Relaxed surfaces of Pd3S8 (R-3)

Miller indices refer to the conventional cell with roughly a = 8.5 Å, c = 9.9 Å. A slab's termination, or an adsorbate's site, needn't be the most stable one. Unless it was free, the lattice is the bulk crystal's, which may come from another functional.

A (21-31) slab (24 Pd and 64 S atoms), relaxed in r2SCAN with the first 40 atoms held:
88
Lattice="11.7335 0 0 -0.4669 12.9701 0 0 0 27.2733" pbc="T T F"
Pd 5.322 12.862 11.384
Pd 11.189 12.862 11.384
S 2.262 0.672 11.63
S 8.129 0.672 11.63
S 3.3 4.031 11.943
S 9.167 4.031 11.943
S 0.26 6.132 12.181
S 6.127 6.132 12.181
S 4.839 9.464 12.442
S 10.706 9.464 12.442
Pd 5.633 3.761 12.709
Pd 11.5 3.761 12.709
Pd 2.466 10.246 12.709
Pd 8.333 10.246 12.709
S 0.094 11.027 12.977
S 5.961 11.027 12.977
S 5.14 1.39 13.238
S 11.006 1.39 13.238
S 2.1 3.491 13.476
S 7.966 3.491 13.476
S 3.137 6.85 13.789
S 9.004 6.85 13.789
Pd 5.478 7.63 14.035
Pd 11.344 7.63 14.035
S 1.951 8.411 14.281
S 7.818 8.411 14.281
S 2.989 11.77 14.594
S 8.856 11.77 14.594
S 0.416 0.901 14.832
S 6.283 0.901 14.832
S 4.994 4.233 15.093
S 10.861 4.233 15.093
Pd 2.622 5.015 15.36
Pd 8.489 5.015 15.36
Pd 5.322 11.5 15.36
Pd 11.189 11.5 15.36
S 0.25 5.796 15.628
S 6.116 5.796 15.628
S 4.828 9.128 15.889
S 10.695 9.128 15.889
S 4.79 6.719 7.528
S 10.657 6.719 7.528
S 1.848 5.106 7.728
S 7.715 5.106 7.728
S 0.29 8.204 8.023
S 6.156 8.204 8.023
Pd 2.577 7.277 8.224
Pd 8.444 7.277 8.224
S 3.343 3.791 8.272
S 9.21 3.791 8.272
Pd 5.508 4.884 8.813
Pd 11.375 4.884 8.813
S 3.182 9.289 9.298
S 9.049 9.289 9.298
S 5.106 1.491 9.725
S 10.973 1.491 9.725
Pd 2.791 2.362 10.032
Pd 8.658 2.362 10.032
S 0.407 3.111 10.205
S 6.273 3.111 10.205
Pd 5.45 8.905 10.163
Pd 11.317 8.905 10.163
S 4.869 6.445 10.681
S 10.735 6.445 10.681
S 1.896 8.794 10.836
S 7.763 8.794 10.836
S 3.02 12.064 11.132
S 8.887 12.064 11.132
S 1.733 11.258 16.087
S 7.6 11.258 16.087
S 3.561 1.627 16.578
S 9.427 1.627 16.578
Pd -0.06 2.44 16.645
Pd 5.807 2.44 16.645
S 2.26 3.119 16.892
S 8.127 3.119 16.892
S 3.084 6.459 17.414
S 8.951 6.459 17.414
S -0.147 8.61 17.603
S 5.72 8.61 17.603
Pd 5.355 6.334 17.999
Pd 11.221 6.334 17.999
S 5.398 3.924 18.623
S 11.264 3.924 18.623
S 1.731 6.234 18.977
S 7.598 6.234 18.977
S 1.253 4.304 19.679
S 7.12 4.304 19.679

A (6-2-45) slab (30 Pd and 80 S atoms), relaxed in r2SCAN with the first 55 atoms held:
110
Lattice="8.186 0 0 -3.8699 21.8178 0 0 0 28.0244" pbc="T T F"
S 3.865 13.97 11.658
S -2.174 20.535 11.663
S 1.095 21.348 11.849
Pd 3.758 1.686 11.868
S 2.552 3.841 11.886
S 4.674 10.411 11.873
Pd 1.823 12.595 11.868
Pd 5.916 12.595 11.868
S -1.027 14.778 11.862
S 5.82 4.654 12.073
S -0.218 11.219 12.078
S 5.789 2.766 12.792
S -0.228 18.019 12.787
S 0.872 3.578 12.979
Pd -0.335 5.734 12.997
S 6.645 7.89 13.015
S 0.581 14.46 13.003
Pd -2.27 16.643 12.997
Pd 1.823 16.643 12.997
S 3.066 18.826 12.992
S 1.727 8.703 13.202
S 3.875 15.267 13.207
S 7.735 0.249 13.916
S 1.696 6.814 13.922
S 2.843 1.057 14.121
S 4.965 7.627 14.108
Pd 3.758 9.783 14.126
S 2.552 11.938 14.145
S 4.674 18.508 14.132
Pd -2.27 20.692 14.126
Pd 1.823 20.692 14.126
S 5.82 12.751 14.331
S -0.218 19.316 14.337
S 3.642 4.298 15.046
S 5.789 10.863 15.051
S 0.872 11.675 15.237
S 4.451 0.739 15.261
Pd 1.6 2.922 15.256
Pd 5.693 2.922 15.256
S 6.936 5.106 15.25
Pd -0.335 13.831 15.256
S -1.541 15.987 15.274
S 7.745 1.547 15.466
S 1.727 16.8 15.461
S -0.451 8.346 16.175
S 1.696 14.911 16.18
S 0.358 4.787 16.391
Pd 1.6 6.971 16.385
Pd 5.693 6.971 16.385
S 2.843 9.154 16.38
S 4.965 15.724 16.367
Pd 3.758 17.88 16.385
S 2.552 20.035 16.404
S 3.652 5.595 16.595
S -2.366 20.848 16.59
S -0.241 20.496 6.84
S 3.024 21.133 7.108
Pd 1.536 19.415 7.708
S -0.381 2.421 7.808
Pd -1.702 19.211 7.941
S 2.815 3.28 8.048
Pd 5.792 1.229 8.085
Pd 1.633 1.253 8.145
S -3.383 20.938 8.197
S 3.719 0.154 8.297
S 3.739 6.223 9.01
S 4.617 2.984 9.117
S -2.046 17.219 9.098
Pd 1.717 4.967 9.271
Pd 5.783 5.021 9.258
S -1.221 7.064 9.297
S -0.347 3.78 9.388
Pd 0.019 18.001 9.594
S 2.266 18.484 9.668
S 0.548 6.709 10.376
S -0.3 10.01 10.412
S 1.785 16.624 10.448
Pd 5.867 8.679 10.647
Pd 1.745 8.766 10.576
S 3.784 7.489 10.654
S 3.006 10.815 10.673
S 5.034 17.465 10.809
Pd 3.978 19.645 10.831
S 2.784 21.706 10.813
S 1.77 0.664 11.049
S -2.52 18.973 17.332
Pd 5.683 10.953 17.447
Pd 3.531 0.08 17.453
S 4.501 8.815 17.49
S -1.188 13.044 17.517
S 0.859 19.83 17.486
S 2.256 2.22 17.579
Pd 1.557 10.903 17.584
S -0.497 9.672 17.674
S 5.549 2.998 17.775
S 3.553 12.231 17.866
S 5.415 1.119 18.479
S 0.542 1.954 18.604
Pd -0.605 4.022 18.586
S 6.469 6.209 18.663
S 0.382 12.674 18.655
S 1.667 6.783 19.044
S 1.288 4.959 19.749
Pd 3.682 7.983 19.841
S 4.925 6.03 19.93
S 1.979 9.747 19.914
S 3.931 12.353 19.87
S 5.575 10.992 20.076
S 0.586 8.312 20.191
S 5.178 9.286 21.032

A (3-1-21) slab (12 Pd and 32 S atoms), relaxed in r2SCAN with the first 22 atoms held:
44
Lattice="5.8667 0 0 0.4669 12.9701 0 0 0 27.2558" pbc="T T F"
Pd 5.789 0.108 11.384
S 3.456 0.365 12.155
S 5.451 6.889 12.163
S 5.306 3.506 12.442
S 3.76 9.976 12.425
Pd 2.933 2.724 12.709
Pd 6.1 9.209 12.709
S 0.561 1.943 12.977
S 2.574 8.442 12.994
S 2.411 5.083 13.264
S 0.883 11.529 13.256
Pd 5.945 5.34 14.035
S 3.612 5.596 14.806
S 5.607 12.12 14.814
S 3.449 2.238 15.076
S 5.461 8.737 15.093
Pd 5.789 1.47 15.36
Pd 3.089 7.955 15.36
S 2.262 0.703 15.644
S 0.717 7.174 15.628
S 0.571 3.791 15.906
S 2.566 10.315 15.914
S 5.359 6.324 7.5
S 2.478 7.974 7.815
S 0.85 4.845 8.004
Pd 3.078 5.717 8.189
Pd 6.089 8.178 8.732
S 3.821 3.714 9.165
S 3.785 8.544 9.332
S 5.509 11.558 9.672
Pd 3.217 10.734 10.013
S 0.89 9.978 10.113
Pd 5.996 4.16 10.175
S 2.303 3.076 10.377
S 2.647 12.939 10.574
S 0.854 6.42 10.729
Pd 6.064 10.486 16.662
S 3.816 10.779 17.417
S 5.323 4.402 17.462
S 3.541 7.436 17.764
Pd 5.922 6.704 17.892
S 2.3 5.979 18.334
S 0.578 8.993 18.538
S 5.231 9.393 19.993
